Relaxed structures: Zn0.75Mg0.25Se/Ge on Si0.125Ge0.875(110)

Each layer is strained to the substrate's lattice, and an alloy is one quasirandom cell.

Bulk Zn0.75Mg0.25Se, strained in its (110) plane (4 Mg, 16 Se and 12 Zn atoms), relaxed in r2SCAN+rVV10:
32
Lattice="7.9521 0 0 0 11.246 0 0 0 8.2086" pbc="T T T"
Zn 3.996 0.049 1.044
Zn 7.939 0.049 1.031
Se 1.98 4.213 1.023
Se 5.973 4.192 1.032
Zn 3.992 5.617 1.046
Zn 7.938 5.622 1.042
Se 5.969 9.864 1.019
Se 1.99 9.923 1.088
Se 3.982 1.44 3.021
Zn 1.974 2.811 3.038
Zn 5.979 2.812 3.048
Se 0 7.046 3.015
Se 3.971 7.069 3.014
Zn 1.971 8.479 3.039
Zn 5.975 8.469 3.032
Se 7.945 1.389 3.07
Mg 3.976 0.031 5.128
Zn 7.933 0.011 5.107
Se 1.996 4.091 5.126
Se 5.953 4.088 5.125
Mg 3.978 5.646 5.129
Mg 7.947 5.606 5.122
Se 1.932 9.809 5.081
Se 6.006 9.768 5.123
Se 7.95 1.369 7.175
Zn 1.97 2.808 7.213
Zn 5.979 2.807 7.209
Se 7.908 6.99 7.244
Mg 1.987 8.466 7.238
Zn 5.989 8.47 7.212
Se 3.975 1.425 7.251
Se 4.039 7.014 7.254

A superlattice of the two layers (64 Ge, 8 Mg, 32 Se and 24 Zn atoms), relaxed in r2SCAN:
128
Lattice="7.9521 0 0 0 11.246 0 0 0 32.4446" pbc="T T T"
Zn 7.949 5.618 0.946
Zn 3.976 11.235 0.934
Zn 3.973 5.62 0.967
Se 1.985 9.761 1.03
Zn 7.947 11.239 0.965
Se 1.981 4.131 1.073
Se 5.965 4.135 1.066
Se 5.962 9.757 1.055
Se 3.975 1.267 3.017
Zn 1.968 2.63 3.047
Zn 5.975 2.631 3.033
Se 7.95 6.886 3.045
Zn 1.973 8.297 3.008
Se 7.943 1.213 3.097
Se 3.974 6.913 3.061
Zn 5.977 8.298 3.052
Se 1.938 9.672 5.027
Se 1.985 3.931 5.121
Se 5.961 3.914 5.109
Mg 7.938 5.448 5.131
Mg 3.983 5.452 5.134
Se 6.006 9.619 5.128
Mg 3.985 11.13 5.125
Zn 7.932 11.107 5.133
Se 7.948 1.207 7.192
Se 3.972 1.26 7.249
Zn 1.969 2.642 7.203
Zn 5.975 2.639 7.198
Se 4.021 6.848 7.239
Se 7.907 6.834 7.24
Mg 1.979 8.318 7.167
Zn 5.975 8.294 7.199
Se 5.969 4.033 9.213
Se 1.977 4.05 9.21
Zn 3.985 5.455 9.239
Zn 7.937 5.459 9.24
Se 1.987 9.744 9.242
Se 5.962 9.691 9.206
Zn 3.99 11.116 9.241
Zn 7.935 11.114 9.239
Se 3.978 1.266 11.216
Zn 1.97 2.637 11.207
Zn 5.975 2.636 11.209
Se -0.001 6.877 11.218
Se 3.974 6.893 11.218
Zn 1.976 8.299 11.185
Zn 5.974 8.298 11.208
Se 7.942 1.216 11.268
Se 1.946 9.663 13.201
Se 1.986 3.921 13.278
Se 5.962 3.894 13.285
Mg 3.989 5.426 13.296
Mg 7.935 5.424 13.305
Se 6.003 9.603 13.281
Mg 3.991 11.123 13.331
Zn 7.929 11.078 13.302
Se 0.001 1.262 15.355
Se 4.052 6.894 15.402
Se 7.878 6.881 15.418
Mg 1.98 8.356 15.352
Se 3.976 1.328 15.454
Zn 1.963 2.775 15.457
Zn 5.99 2.772 15.479
Zn 5.976 8.459 15.468
Ge 1.981 4.258 17.344
Ge 5.976 4.243 17.373
Ge 1.996 9.917 17.373
Ge 5.967 9.913 17.367
Ge 0.009 0.049 17.544
Ge 3.984 5.634 17.545
Ge 3.977 0.051 17.579
Ge 7.948 5.646 17.568
Ge 0 1.599 19.436
Ge 1.993 3.001 19.44
Ge 0.01 7.218 19.443
Ge 3.974 7.206 19.429
Ge 1.995 8.634 19.442
Ge 5.966 8.615 19.433
Ge 3.986 1.599 19.46
Ge 5.968 3.004 19.468
Ge 0.006 0.163 21.425
Ge 3.979 0.166 21.441
Ge 0.008 5.8 21.439
Ge 3.978 5.799 21.435
Ge 5.966 9.999 21.446
Ge 1.992 4.385 21.45
Ge 5.97 4.396 21.465
Ge 1.994 9.998 21.462
Ge 0.003 1.572 23.429
Ge 3.981 1.575 23.437
Ge 0.006 7.201 23.44
Ge 3.979 7.201 23.438
Ge 1.991 2.984 23.453
Ge 5.969 2.987 23.459
Ge 1.992 8.611 23.467
Ge 5.968 8.61 23.455
Ge 0.002 0.178 25.436
Ge 3.98 0.177 25.436
Ge 0.003 5.797 25.436
Ge 3.979 5.796 25.436
Ge 1.99 4.385 25.458
Ge 5.968 4.386 25.463
Ge 1.991 10.015 25.463
Ge 5.967 10.012 25.458
Ge 0.001 1.571 27.441
Ge 3.978 1.574 27.433
Ge 0.001 7.197 27.433
Ge 3.977 7.197 27.434
Ge 1.989 2.983 27.465
Ge 5.966 2.983 27.467
Ge 1.989 8.609 27.463
Ge 5.965 8.608 27.463
Ge 3.975 0.194 29.438
Ge -0.001 5.815 29.437
Ge 3.976 5.814 29.441
Ge -0.001 0.192 29.453
Ge 1.987 4.405 29.463
Ge 5.964 4.406 29.462
Ge 1.989 10.028 29.46
Ge 5.962 10.028 29.464
Ge 1.986 2.863 31.37
Ge 5.962 2.864 31.366
Ge 1.988 8.476 31.353
Ge 5.961 8.476 31.363
Ge 3.975 1.467 31.512
Ge 7.949 1.47 31.531
Ge 3.973 7.079 31.52
Ge 7.951 7.084 31.512
